Relaxed structures from a DFT study of H2 adsorbed on bare Cu(111)

They can include metastable forms and reference structures, such as a clean host or a free molecule. Learned potentials proposed many of the starting structures, and made any amorphous part.

A slab (Cu64H2), relaxed in r2SCAN+rVV10 with the first 32 atoms held:
66
Lattice="10.07 0 0 -5.035 8.7209 0 0 0 23" pbc="T T F"
Cu 0 1.454 5
Cu 2.518 1.454 5
Cu 5.035 1.454 5
Cu 7.553 1.454 5
Cu -1.259 3.634 5
Cu 1.259 3.634 5
Cu 3.776 3.634 5
Cu 6.294 3.634 5
Cu -2.518 5.814 5
Cu 0 5.814 5
Cu 2.518 5.814 5
Cu 5.035 5.814 5
Cu -3.776 7.994 5
Cu -1.259 7.994 5
Cu 1.259 7.994 5
Cu 3.776 7.994 5
Cu 1.259 0.727 7.056
Cu 3.776 0.727 7.056
Cu 6.294 0.727 7.056
Cu 8.811 0.727 7.056
Cu 0 2.907 7.056
Cu 2.518 2.907 7.056
Cu 5.035 2.907 7.056
Cu 7.553 2.907 7.056
Cu -1.259 5.087 7.056
Cu 1.259 5.087 7.056
Cu 3.776 5.087 7.056
Cu 6.294 5.087 7.056
Cu -2.518 7.267 7.056
Cu 0 7.267 7.056
Cu 2.518 7.267 7.056
Cu 5.035 7.267 7.056
Cu 2.481 0.021 9.097
Cu 4.999 0.021 9.098
Cu 7.516 0.021 9.098
Cu 10.034 0.021 9.097
Cu 1.223 2.201 9.097
Cu 3.74 2.201 9.098
Cu 6.257 2.201 9.098
Cu 8.775 2.201 9.098
Cu -0.036 4.381 9.098
Cu 2.481 4.381 9.098
Cu 4.999 4.381 9.098
Cu 7.516 4.381 9.098
Cu -1.295 6.562 9.098
Cu 1.222 6.562 9.098
Cu 3.74 6.562 9.098
Cu 6.257 6.562 9.098
Cu -0.045 1.479 11.128
Cu 2.472 1.48 11.128
Cu 4.989 1.48 11.128
Cu 7.507 1.48 11.128
Cu -1.305 3.659 11.127
Cu 1.214 3.659 11.127
Cu 3.731 3.66 11.128
Cu 6.248 3.66 11.128
Cu -2.564 5.84 11.127
Cu -0.046 5.84 11.127
Cu 2.473 5.84 11.127
Cu 4.989 5.84 11.128
Cu -3.822 8.02 11.128
Cu -1.305 8.021 11.127
Cu 1.214 8.021 11.127
Cu 3.731 8.02 11.128
H -0.001 5.964 13.884
H -0.008 5.946 14.63

A slab (Cu64H2), relaxed in r2SCAN+rVV10 with the first 32 atoms held:
66
Lattice="10.07 0 0 -5.035 8.7209 0 0 0 23" pbc="T T F"
Cu 0 1.454 5
Cu 2.518 1.454 5
Cu 5.035 1.454 5
Cu 7.553 1.454 5
Cu -1.259 3.634 5
Cu 1.259 3.634 5
Cu 3.776 3.634 5
Cu 6.294 3.634 5
Cu -2.518 5.814 5
Cu 0 5.814 5
Cu 2.518 5.814 5
Cu 5.035 5.814 5
Cu -3.776 7.994 5
Cu -1.259 7.994 5
Cu 1.259 7.994 5
Cu 3.776 7.994 5
Cu 1.259 0.727 7.056
Cu 3.776 0.727 7.056
Cu 6.294 0.727 7.056
Cu 8.811 0.727 7.056
Cu 0 2.907 7.056
Cu 2.518 2.907 7.056
Cu 5.035 2.907 7.056
Cu 7.553 2.907 7.056
Cu -1.259 5.087 7.056
Cu 1.259 5.087 7.056
Cu 3.776 5.087 7.056
Cu 6.294 5.087 7.056
Cu -2.518 7.267 7.056
Cu 0 7.267 7.056
Cu 2.518 7.267 7.056
Cu 5.035 7.267 7.056
Cu 2.481 0.021 9.097
Cu 4.998 0.021 9.097
Cu 7.516 0.021 9.098
Cu 10.034 0.021 9.097
Cu 1.222 2.201 9.097
Cu 3.74 2.201 9.098
Cu 6.257 2.201 9.098
Cu 8.775 2.201 9.098
Cu -0.037 4.381 9.098
Cu 2.481 4.381 9.098
Cu 4.999 4.381 9.098
Cu 7.516 4.381 9.098
Cu -1.296 6.562 9.098
Cu 1.222 6.562 9.098
Cu 3.74 6.562 9.098
Cu 6.257 6.562 9.098
Cu -0.046 1.48 11.128
Cu 2.472 1.48 11.128
Cu 4.989 1.48 11.128
Cu 7.507 1.48 11.128
Cu -1.305 3.66 11.128
Cu 1.213 3.659 11.127
Cu 3.731 3.66 11.128
Cu 6.248 3.66 11.128
Cu -2.563 5.84 11.128
Cu -0.046 5.84 11.127
Cu 2.472 5.84 11.127
Cu 4.989 5.84 11.128
Cu -3.822 8.021 11.128
Cu -1.305 8.021 11.127
Cu 1.213 8.021 11.127
Cu 3.731 8.021 11.127
H 1.346 5.463 13.953
H 1.371 5.492 14.698

A slab (Cu64H2), relaxed in r2SCAN+rVV10 with the first 32 atoms held:
66
Lattice="10.07 0 0 -5.035 8.7209 0 0 0 23" pbc="T T F"
Cu 0 1.454 5
Cu 2.518 1.454 5
Cu 5.035 1.454 5
Cu 7.553 1.454 5
Cu -1.259 3.634 5
Cu 1.259 3.634 5
Cu 3.776 3.634 5
Cu 6.294 3.634 5
Cu -2.518 5.814 5
Cu 0 5.814 5
Cu 2.518 5.814 5
Cu 5.035 5.814 5
Cu -3.776 7.994 5
Cu -1.259 7.994 5
Cu 1.259 7.994 5
Cu 3.776 7.994 5
Cu 1.259 0.727 7.056
Cu 3.776 0.727 7.056
Cu 6.294 0.727 7.056
Cu 8.811 0.727 7.056
Cu 0 2.907 7.056
Cu 2.518 2.907 7.056
Cu 5.035 2.907 7.056
Cu 7.553 2.907 7.056
Cu -1.259 5.087 7.056
Cu 1.259 5.087 7.056
Cu 3.776 5.087 7.056
Cu 6.294 5.087 7.056
Cu -2.518 7.267 7.056
Cu 0 7.267 7.056
Cu 2.518 7.267 7.056
Cu 5.035 7.267 7.056
Cu 2.497 0.027 9.094
Cu 5.03 0.006 9.134
Cu 7.51 0.011 9.108
Cu 10.034 0.025 9.098
Cu 1.236 2.209 9.088
Cu 3.748 2.204 9.097
Cu 6.265 2.202 9.101
Cu 8.78 2.19 9.095
Cu -0.035 4.376 9.096
Cu 2.482 4.41 9.133
Cu 5.004 4.382 9.103
Cu 7.523 4.381 9.103
Cu -1.288 6.561 9.094
Cu 1.232 6.56 9.083
Cu 3.731 6.557 9.104
Cu 6.255 6.569 9.096
Cu -0.023 1.502 11.119
Cu 2.485 1.489 11.13
Cu 4.997 1.477 11.132
Cu 7.505 1.48 11.123
Cu -1.317 3.64 11.123
Cu 1.221 3.657 11.127
Cu 3.736 3.667 11.132
Cu 6.246 3.654 11.138
Cu -2.576 5.836 11.12
Cu -0.09 5.803 11.128
Cu 4.998 5.837 11.126
Cu -3.797 8.029 11.118
Cu -1.305 8.026 11.131
Cu 3.79 8.06 11.129
Cu 2.464 5.87 11.265
Cu 1.227 7.99 11.271
H 0.972 6.449 12.146
H 2.719 7.419 12.136

A slab (Cu64H2), relaxed in rev-vdW-DF2 with the first 32 atoms held:
66
Lattice="10.204 0 0 -5.102 8.8369 0 0 0 23.3059" pbc="T T F"
Cu 0 1.473 5.066
Cu 2.551 1.473 5.066
Cu 5.102 1.473 5.066
Cu 7.653 1.473 5.066
Cu -1.276 3.682 5.066
Cu 1.276 3.682 5.066
Cu 3.826 3.682 5.066
Cu 6.378 3.682 5.066
Cu -2.551 5.891 5.066
Cu 0 5.891 5.066
Cu 2.551 5.891 5.066
Cu 5.102 5.891 5.066
Cu -3.826 8.1 5.066
Cu -1.276 8.1 5.066
Cu 1.276 8.1 5.066
Cu 3.826 8.1 5.066
Cu 1.276 0.737 7.15
Cu 3.826 0.737 7.15
Cu 6.378 0.737 7.15
Cu 8.928 0.737 7.15
Cu 0 2.946 7.15
Cu 2.551 2.946 7.15
Cu 5.102 2.946 7.15
Cu 7.653 2.946 7.15
Cu -1.276 5.155 7.15
Cu 1.276 5.155 7.15
Cu 3.826 5.155 7.15
Cu 6.378 5.155 7.15
Cu -2.551 7.364 7.15
Cu 0 7.364 7.15
Cu 2.552 7.364 7.15
Cu 5.102 7.364 7.15
Cu 2.518 0.019 9.216
Cu 5.069 0.019 9.216
Cu 7.62 0.019 9.216
Cu 10.171 0.019 9.216
Cu 1.243 2.228 9.216
Cu 3.794 2.228 9.216
Cu 6.345 2.228 9.216
Cu 8.896 2.228 9.216
Cu -0.033 4.437 9.216
Cu 2.518 4.437 9.216
Cu 5.069 4.437 9.216
Cu 7.62 4.437 9.216
Cu -1.309 6.647 9.216
Cu 1.243 6.647 9.216
Cu 3.794 6.647 9.216
Cu 6.344 6.647 9.216
Cu -0.039 1.496 11.276
Cu 2.512 1.496 11.276
Cu 5.063 1.496 11.276
Cu 7.614 1.496 11.276
Cu -1.315 3.705 11.276
Cu 1.236 3.705 11.276
Cu 3.787 3.705 11.276
Cu 6.338 3.705 11.276
Cu -2.591 5.914 11.276
Cu -0.039 5.914 11.274
Cu 2.512 5.914 11.275
Cu 5.063 5.914 11.276
Cu -3.866 8.123 11.276
Cu -1.315 8.123 11.275
Cu 1.236 8.123 11.275
Cu 3.787 8.123 11.276
H 0.041 6.217 14.356
H 0.058 6.157 15.106

A slab (Cu64H2), relaxed in vdW-DF2 with the first 32 atoms held:
66
Lattice="10.6168 0 0 -5.3084 9.1944 0 0 0 24.2489" pbc="T T F"
Cu 0 1.533 5.271
Cu 2.655 1.533 5.271
Cu 5.308 1.533 5.271
Cu 7.963 1.533 5.271
Cu -1.327 3.831 5.271
Cu 1.327 3.831 5.271
Cu 3.981 3.831 5.271
Cu 6.636 3.831 5.271
Cu -2.655 6.13 5.271
Cu 0 6.13 5.271
Cu 2.655 6.13 5.271
Cu 5.308 6.13 5.271
Cu -3.981 8.428 5.271
Cu -1.327 8.428 5.271
Cu 1.327 8.428 5.271
Cu 3.981 8.428 5.271
Cu 1.327 0.766 7.439
Cu 3.981 0.766 7.439
Cu 6.636 0.766 7.439
Cu 9.289 0.766 7.439
Cu 0 3.065 7.439
Cu 2.655 3.065 7.439
Cu 5.308 3.065 7.439
Cu 7.963 3.065 7.439
Cu -1.327 5.363 7.439
Cu 1.327 5.363 7.439
Cu 3.981 5.363 7.439
Cu 6.636 5.363 7.439
Cu -2.655 7.662 7.439
Cu 0 7.662 7.439
Cu 2.655 7.662 7.439
Cu 5.308 7.662 7.439
Cu 2.632 0.013 9.588
Cu 5.286 0.013 9.588
Cu 7.941 0.013 9.588
Cu 10.595 0.013 9.588
Cu 1.305 2.311 9.588
Cu 3.959 2.311 9.588
Cu 6.613 2.311 9.588
Cu 9.268 2.311 9.588
Cu -0.022 4.61 9.588
Cu 2.632 4.61 9.588
Cu 5.286 4.61 9.588
Cu 7.94 4.61 9.588
Cu -1.349 6.909 9.588
Cu 1.305 6.909 9.588
Cu 3.959 6.909 9.588
Cu 6.613 6.909 9.588
Cu -0.021 1.545 11.741
Cu 2.633 1.545 11.741
Cu 5.287 1.545 11.741
Cu 7.941 1.544 11.741
Cu -1.349 3.843 11.741
Cu 1.306 3.843 11.741
Cu 3.96 3.843 11.742
Cu 6.614 3.843 11.742
Cu -2.676 6.142 11.741
Cu -0.021 6.142 11.74
Cu 2.633 6.142 11.741
Cu 5.287 6.142 11.742
Cu -4.003 8.441 11.741
Cu -1.349 8.441 11.741
Cu 1.306 8.441 11.741
Cu 3.96 8.44 11.741
H -0.055 6.082 14.901
H -0.04 6.053 15.637

A slab (Cu64H2), relaxed in rev-vdW-DF2 with the first 32 atoms held:
66
Lattice="10.204 0 0 -5.102 8.8369 0 0 0 23.3059" pbc="T T F"
Cu 0 1.473 5.066
Cu 2.551 1.473 5.066
Cu 5.102 1.473 5.066
Cu 7.653 1.473 5.066
Cu -1.276 3.682 5.066
Cu 1.276 3.682 5.066
Cu 3.826 3.682 5.066
Cu 6.378 3.682 5.066
Cu -2.551 5.891 5.066
Cu 0 5.891 5.066
Cu 2.551 5.891 5.066
Cu 5.102 5.891 5.066
Cu -3.826 8.1 5.066
Cu -1.276 8.1 5.066
Cu 1.276 8.1 5.066
Cu 3.826 8.1 5.066
Cu 1.276 0.737 7.15
Cu 3.826 0.737 7.15
Cu 6.378 0.737 7.15
Cu 8.928 0.737 7.15
Cu 0 2.946 7.15
Cu 2.551 2.946 7.15
Cu 5.102 2.946 7.15
Cu 7.653 2.946 7.15
Cu -1.276 5.155 7.15
Cu 1.276 5.155 7.15
Cu 3.826 5.155 7.15
Cu 6.378 5.155 7.15
Cu -2.551 7.364 7.15
Cu 0 7.364 7.15
Cu 2.552 7.364 7.15
Cu 5.102 7.364 7.15
Cu 2.532 0.026 9.21
Cu 7.612 0.01 9.226
Cu 10.17 0.024 9.216
Cu 1.254 2.238 9.204
Cu 3.799 2.232 9.214
Cu 6.349 2.229 9.219
Cu 8.898 2.218 9.212
Cu -0.034 4.433 9.214
Cu 5.072 4.439 9.22
Cu 7.624 4.437 9.22
Cu -1.302 6.646 9.211
Cu 1.25 6.646 9.2
Cu 3.783 6.644 9.221
Cu 6.34 6.656 9.213
Cu 5.099 0.003 9.251
Cu 2.516 4.468 9.251
Cu -0.02 1.52 11.265
Cu 2.521 1.506 11.277
Cu 5.067 1.493 11.279
Cu 7.607 1.498 11.268
Cu -1.332 3.685 11.27
Cu 1.24 3.702 11.273
Cu 3.787 3.714 11.279
Cu 6.331 3.7 11.286
Cu -2.608 5.91 11.266
Cu -0.093 5.875 11.274
Cu 5.067 5.911 11.271
Cu -3.844 8.133 11.265
Cu -1.32 8.131 11.277
Cu 3.846 8.167 11.274
Cu 2.499 5.944 11.411
Cu 1.243 8.095 11.419
H 0.994 6.532 12.283
H 2.75 7.516 12.273

A slab (Cu64H2), relaxed in vdW-DF2 with the first 32 atoms held:
66
Lattice="10.6168 0 0 -5.3084 9.1944 0 0 0 24.2489" pbc="T T F"
Cu 0 1.533 5.271
Cu 2.655 1.533 5.271
Cu 5.308 1.533 5.271
Cu 7.963 1.533 5.271
Cu -1.327 3.831 5.271
Cu 1.327 3.831 5.271
Cu 3.981 3.831 5.271
Cu 6.636 3.831 5.271
Cu -2.655 6.13 5.271
Cu 0 6.13 5.271
Cu 2.655 6.13 5.271
Cu 5.308 6.13 5.271
Cu -3.981 8.428 5.271
Cu -1.327 8.428 5.271
Cu 1.327 8.428 5.271
Cu 3.981 8.428 5.271
Cu 1.327 0.766 7.439
Cu 3.981 0.766 7.439
Cu 6.636 0.766 7.439
Cu 9.289 0.766 7.439
Cu 0 3.065 7.439
Cu 2.655 3.065 7.439
Cu 5.308 3.065 7.439
Cu 7.963 3.065 7.439
Cu -1.327 5.363 7.439
Cu 1.327 5.363 7.439
Cu 3.981 5.363 7.439
Cu 6.636 5.363 7.439
Cu -2.655 7.662 7.439
Cu 0 7.662 7.439
Cu 2.655 7.662 7.439
Cu 5.308 7.662 7.439
Cu 2.648 0.02 9.573
Cu 10.586 0.015 9.592
Cu 1.319 2.326 9.568
Cu 3.964 2.314 9.584
Cu 6.615 2.311 9.589
Cu 9.266 2.293 9.583
Cu -0.028 4.603 9.591
Cu 5.287 4.607 9.588
Cu 7.941 4.605 9.589
Cu 2.626 4.652 9.635
Cu -1.341 6.9 9.588
Cu 1.312 6.906 9.564
Cu 3.943 6.905 9.597
Cu 6.605 6.918 9.581
Cu 0.017 9.18 9.634
Cu 2.621 9.192 9.601
Cu 5.289 1.53 11.744
Cu 7.923 1.548 11.725
Cu 0.001 1.574 11.721
Cu 2.644 1.554 11.738
Cu -1.378 3.811 11.728
Cu 1.313 3.827 11.735
Cu 3.955 3.855 11.744
Cu -2.703 6.13 11.726
Cu 5.294 6.127 11.725
Cu -3.978 8.448 11.723
Cu -1.368 8.454 11.736
Cu 6.596 3.83 11.751
Cu -0.108 6.076 11.753
Cu 4.046 8.503 11.752
Cu 2.624 6.164 11.925
Cu 1.293 8.41 11.941
H 1.036 6.739 12.719
H 2.884 7.841 12.696
